Relaxed surfaces of Hg2GaCuSe4 (I-4)

Miller indices refer to the conventional cell with roughly a = 5.9 Å, c = 11.7 Å. A slab's termination, or an adsorbate's site, needn't be the most stable one. Unless it was free, the lattice is the bulk crystal's, which may come from another functional.

A (102) slab (5 Cu, 5 Ga, 10 Hg and 20 Se atoms), relaxed in r2SCAN+rVV10 with the first 8 atoms held:
40
Lattice="5.9 0 0 0 16.4583 0 0 0 22.6827" pbc="T T F"
Se 1.467 14.463 11.183
Se 1.248 1.922 11.317
Ga 0 3.999 11.326
Hg 0 8.114 11.326
Se 1.702 10.162 11.306
Hg 0 12.228 11.326
Cu 0 16.343 11.326
Se 1.483 5.908 11.5
Se 1.517 2.231 6.785
Se 1.421 6.219 7.001
Se 1.568 10.078 7.095
Se 1.726 14.41 7.184
Hg 0.291 0.211 7.737
Cu 0.557 4.152 7.67
Ga 0.387 8.174 7.785
Hg 0.369 12.279 7.783
Hg 2.768 2.118 9.063
Se 4.369 8.325 9.15
Cu 2.802 10.2 9.143
Se 4.691 4.013 9.235
Hg 2.904 5.971 9.19
Ga 2.957 14.346 9.238
Se 4.142 12.218 9.282
Se 4.319 16.326 9.492
Se 4.371 4.18 13.229
Se 4.508 16.166 13.281
Hg 3.005 1.919 13.365
Se 4.186 8.008 13.382
Ga 2.966 10.112 13.425
Se 4.461 12.03 13.539
Hg 2.729 14 13.499
Cu 2.76 6.041 13.566
Hg 0.443 3.988 14.93
Hg 0.446 8.016 14.92
Cu 0.481 12.223 14.877
Ga 0.338 16.212 14.854
Se 1.672 10.288 15.408
Se 1.487 1.65 15.621
Se 1.79 5.98 15.731
Se 1.297 14.25 15.698

A (110) slab (3 Cu, 3 Ga, 6 Hg and 12 Se atoms), relaxed in r2SCAN+rVV10 with the first 8 atoms held:
24
Lattice="7.0932 0 0 -2.1858 6.7481 0 0 0 24.8911" pbc="T T F"
Se 1.375 4.364 11.242
Cu 3.547 0 11.397
Hg -1.093 3.374 11.397
Se 5.819 0.722 11.552
Se 2.312 0.706 13.317
Ga 0 0 13.483
Hg 2.454 3.374 13.483
Se 4.949 4.331 13.649
Se 6.046 1.073 6.832
Se 1.207 3.899 7.346
Hg 1.942 6.324 7.471
Cu -0.945 3.096 7.931
Hg 0.023 0.316 9.075
Ga 2.466 3.318 9.29
Se 4.693 4.285 9.282
Se 2.562 0.924 9.457
Se 6.001 1.038 15.417
Hg 3.547 0.005 15.535
Cu 5.821 3.467 15.716
Se 1.128 4.084 15.783
Hg -1.921 6.398 17.131
Ga 2.747 3.102 17.169
Se 2.516 0.881 17.928
Se 4.835 3.936 17.869

A (101) slab (6 Cu, 6 Ga, 12 Hg and 24 Se atoms), relaxed in r2SCAN+rVV10 with the first 22 atoms held:
48
Lattice="5.9 0 0 0 12.9014 0 0 0 29.8807" pbc="T T F"
Se 4.417 5.825 11.469
Se 1.467 12.276 11.469
Hg 2.95 3.753 12.317
Hg 0 10.203 12.317
Se 4.652 1.787 12.956
Se 1.702 8.238 12.956
Hg 0 6.303 13.629
Hg 2.95 12.754 13.629
Se 1.483 4.268 14.496
Se 4.433 10.719 14.496
Ga 0 2.403 14.94
Ga 2.95 8.854 14.94
Se 1.248 0.431 15.593
Se 4.198 6.882 15.593
Cu 2.95 4.954 16.252
Cu 0 11.405 16.252
Se 4.417 3.127 16.715
Se 1.467 9.578 16.715
Hg 2.95 1.054 17.564
Hg 0 7.505 17.564
Se 1.702 5.54 18.203
Se 4.652 11.991 18.203
Se 4.872 4.626 7.52
Se 1.838 10.838 7.659
Hg 0.058 12.437 8.198
Hg 2.956 3.673 8.696
Se 1.676 6.784 9.007
Hg 0.317 8.908 8.958
Se 4.09 0.74 9.212
Ga 5.849 5.2 9.615
Ga 2.966 11.547 9.732
Se 1.149 3.137 10.353
Se 4.147 9.533 10.363
Cu 5.785 1.111 10.934
Cu 2.817 7.533 10.954
Hg 2.988 9.976 18.871
Hg 5.723 3.9 19.046
Se 1.469 1.673 19.662
Se 4.371 7.929 19.679
Ga 0.05 12.685 20.131
Ga 2.805 6.048 20.379
Se 1.068 10.527 20.81
Cu 3.388 2.115 20.933
Cu 0.309 8.187 21.012
Se 4.263 4.275 21.094
Hg 2.977 11.815 21.751
Se 4.758 0.573 22.104
Se 1.675 6.864 22.212

A (103) slab (4 Cu, 4 Ga, 8 Hg and 16 Se atoms), relaxed in r2SCAN+rVV10 with the first 12 atoms held:
32
Lattice="5.9 0 0 -2.95 10.5466 0 0 0 26.589" pbc="T T F"
Se -1.467 5.604 11.236
Hg 2.95 7.801 11.496
Se -1.248 9.814 11.875
Hg 0 1.29 12.298
Se 1.467 3.51 12.593
Cu 0 5.325 13.101
Se 1.248 7.325 13.488
Ga 0 9.361 13.903
Se 4.433 0.653 14.445
Hg 2.95 2.85 14.705
Se -1.248 4.863 15.085
Hg 2.95 6.886 15.508
Se -1.767 6.647 7.046
Se 1.546 0.003 7.769
Ga 3.353 8.531 8.09
Se 1.786 4.155 8.592
Hg -0.015 6.058 8.827
Hg 0.337 2.01 8.873
Se 1.399 8.421 9.44
Cu -0.113 10.272 9.752
Se 4.111 1.699 10.339
Ga 2.936 3.829 10.675
Se -1.615 9.218 15.755
Cu 5.677 0.495 16.515
Se 1.249 2.46 16.743
Ga 0.035 4.574 17.146
Hg 0.204 9.372 17.454
Se 1.299 6.579 17.606
Hg 3.393 2.269 18.252
Cu 3.059 5.503 18.475
Se 4.822 0.108 18.723
Se -1.135 4.28 19.237

A (103) slab (8 Cu, 8 Ga, 16 Hg and 32 Se atoms), relaxed in r2SCAN+rVV10 with the first 22 atoms held:
64
Lattice="10.9514 0 0 3.1786 11.3638 0 0 0 26.9768" pbc="T T F"
Se 7.381 5.585 11.624
Se 8.97 11.267 11.624
Hg 8.307 0.74 11.884
Hg 9.896 6.422 11.884
Se 11.376 4.24 12.263
Se 12.966 9.922 12.263
Hg 2.831 5.334 12.686
Hg 4.421 11.016 12.686
Se 4.574 3.323 12.981
Se 6.163 9.005 12.981
Cu 6.718 4.247 13.488
Cu 8.307 9.929 13.488
Se 8.308 2.507 13.876
Se 9.897 8.189 13.876
Ga 10.604 3.16 14.291
Ga 12.194 8.842 14.291
Se 1.024 1.237 14.833
Se 2.613 6.919 14.833
Hg 3.539 2.073 15.093
Hg 5.129 7.755 15.093
Se 6.609 5.574 15.472
Se 8.198 11.256 15.472
Se 8.434 5.492 7.266
Se 10.243 10.926 7.267
Cu 5.958 1.32 8.095
Se 12.02 4.124 8.084
Se 2.87 9.819 8.122
Ga 9.038 0.109 8.441
Ga 10.398 5.839 8.381
Se 6.756 8.52 8.905
Se 4.991 3.091 9.078
Hg 2.962 5.283 9.191
Hg 7.381 4.252 9.26
Hg 5.129 10.519 9.252
Hg 9.042 9.755 9.398
Se 9.252 2.049 9.745
Se 10.931 7.699 9.758
Cu 13.117 8.761 10.149
Cu 11.428 3.02 10.159
Se 2.095 1.278 10.688
Se 3.771 7.027 10.779
Ga 6.179 7.57 11.04
Ga 4.449 1.844 11.084
Hg 7.342 1.048 16.017
Se 10.754 4.824 16.046
Hg 8.806 6.867 16.02
Se 12.46 10.467 16.103
Cu 1.968 5.72 16.851
Cu 3.744 11.326 16.885
Se 3.586 3.875 17.09
Se 5.127 9.398 17.157
Ga 7.404 10.072 17.51
Ga 5.941 4.532 17.597
Hg 11.396 8.814 17.733
Hg 10.554 3.037 17.768
Se 7.539 2.76 18.032
Se 8.861 8.263 18.178
Hg 2.823 1.842 18.595
Cu 6.025 1.303 18.798
Se 12.37 6.76 18.942
Se 0.348 1.065 19.008
Hg 3.887 6.843 19.003
Se 6.16 6.007 19.406
Se 7.564 11.355 19.559

A (101) slab (6 Cu, 6 Ga, 12 Hg and 24 Se atoms), relaxed in r2SCAN+rVV10 with the first 22 atoms held:
48
Lattice="7.0932 0 0 -2.1858 10.7311 0 0 0 29.8807" pbc="T T F"
Hg 4.64 1.122 11.677
Hg 0 6.488 11.677
Se 2.145 0.391 12.317
Se 4.598 5.757 12.317
Hg 1.093 2.744 12.989
Hg 3.547 8.11 12.989
Se 5.719 2.242 13.857
Se 1.079 7.608 13.857
Ga 4.64 4.366 14.301
Ga 0 9.731 14.301
Se 2.327 4.051 14.954
Se 4.781 9.417 14.954
Cu 5.732 0.622 15.613
Cu 1.093 5.988 15.613
Se 3.46 0.048 16.076
Se 5.914 5.413 16.076
Hg 2.186 2.244 16.924
Hg 4.64 7.61 16.924
Se 6.784 1.513 17.564
Se 2.145 6.879 17.564
Hg 5.732 3.866 18.236
Hg 1.093 9.232 18.236
Se 2.622 9.956 6.914
Hg 3.639 1.086 8.167
Se 1.009 1.049 8.283
Se 3.361 6.362 8.269
Hg 5.597 7.307 8.633
Ga 2.583 8.627 8.816
Ga 0.089 2.77 9.518
Se 4.818 2.978 9.647
Se 0.323 8.453 9.832
Cu 3.621 5.037 10.25
Cu -1.133 10.417 10.266
Se 1.353 4.313 10.778
Se 3.726 9.617 10.765
Se -1.396 8.674 19.049
Se 3.254 3.333 19.104
Ga 6.753 0.038 19.555
Ga 2.232 5.535 19.575
Se -0.195 5.418 20.156
Cu 2.92 1.332 20.327
Se 2.334 10.354 20.299
Hg 0.214 3.112 21.081
Cu 5.519 7.441 21.121
Se 0.951 0.784 21.51
Se 3.459 6.273 21.479
Hg 1.549 7.777 22.13
Se -0.605 8.639 22.856

A (125) slab (6 Cu, 6 Ga, 12 Hg and 24 Se atoms), relaxed in r2SCAN+rVV10 with the first 18 atoms held:
48
Lattice="10.9514 0 0 3.005 10.5311 0 0 0 24.2571" pbc="T T F"
Hg 12.194 7.548 10.261
Se 2.678 1.445 10.533
Cu 0.534 0.403 10.694
Ga 2.831 3.789 11.127
Se 5.128 4.56 11.057
Se 7.644 7.997 11.256
Hg 5.129 7.175 11.56
Se 6.827 1.156 11.661
Hg 4.421 0.03 11.993
Se 8.862 4.458 12.264
Cu 6.718 3.416 12.425
Se 11.312 7.573 12.789
Ga 9.015 6.802 12.858
Se 10.822 0.479 12.988
Hg 11.312 10.189 13.291
Se 2.059 4.169 13.392
Hg 10.604 3.044 13.724
Se 4.094 7.471 13.996
Se 4.406 5.99 6.866
Se 6.859 9.01 7.366
Se 6.35 1.919 7.779
Se 8.422 5.744 8.043
Ga 4.932 7.923 8.056
Cu 2.776 5.419 8.274
Hg 6.166 4.514 8.441
Hg 4.193 0.761 8.499
Se 10.558 8.884 8.699
Cu 8.389 7.929 8.945
Se 9.961 1.363 9.171
Hg 9.442 3.819 9.238
Ga 7.693 0.631 9.37
Se 12.163 4.893 9.775
Se 3.693 8.68 9.947
Cu 12.787 6.458 14.345
Hg 3.375 2.351 14.467
Se 6.57 10.404 14.607
Ga 4.158 9.837 14.698
Se 5.948 3.384 14.812
Hg 6.002 5.961 14.872
Se 8.286 7.254 15.196
Cu 8.589 9.586 15.381
Ga 7.765 2.205 15.742
Se 10.624 10.418 15.96
Hg 10.068 5.676 16.111
Se 9.827 3.053 16.388
Se 12.548 5.826 16.702
Hg 13.229 8.179 16.883
Se 3.573 10.251 16.944

A (130) slab (6 Cu, 6 Ga, 12 Hg and 24 Se atoms), relaxed in r2SCAN+rVV10 with the first 19 atoms held:
48
Lattice="10.9514 0 0 4.9414 9.7732 0 0 0 25.1213" pbc="T T F"
Se 14.339 7.109 10.588
Ga 1.589 0.977 10.801
Hg 9.536 5.864 10.801
Se 6.257 2.14 11.015
Cu 5.476 0 11.734
Hg 2.471 4.887 11.734
Se 7.003 6.014 11.655
Se 10.371 1.351 11.813
Se 3.214 0.268 12.454
Ga 6.357 3.909 12.667
Hg 14.304 8.796 12.667
Se 11.025 5.072 12.88
Se 11.77 8.946 13.521
Cu 10.244 2.932 13.6
Hg 7.239 7.819 13.6
Se 4.187 4.283 13.679
Se 7.981 3.2 14.32
Hg 3.179 1.955 14.533
Ga 11.125 6.841 14.533
Se 12.42 6.171 7.187
Hg 9.857 6.764 7.189
Se 5.431 5.44 7.732
Se 8.215 -0.001 7.804
Ga 7.752 5.605 7.869
Hg 15.549 9.32 8.208
Cu 11.458 4.498 8.523
Se 9.217 3.937 8.856
Ga 12.558 7.691 9.042
Se 6.849 9.004 9.099
Hg 4.782 3.507 9.347
Se 2.137 3.116 9.683
Cu 5.747 6.834 9.718
Hg 8.596 1.531 9.92
Se 10.384 8.216 9.877
Se 4.799 7.946 14.578
Se 11.487 1.732 15.277
Se 8.959 7.086 15.511
Cu 4.048 5.928 15.593
Hg 6.779 0.582 15.94
Hg 7.153 4.961 15.943
Hg 11.986 3.965 16.209
Se 12.698 6.311 16.353
Ga 15.583 9.447 16.472
Se 4.395 1.24 16.727
Cu 8.229 8.978 16.714
Se 5.539 6.013 17.546
Se 8.672 0.077 17.588
Se 6.327 8.367 17.877
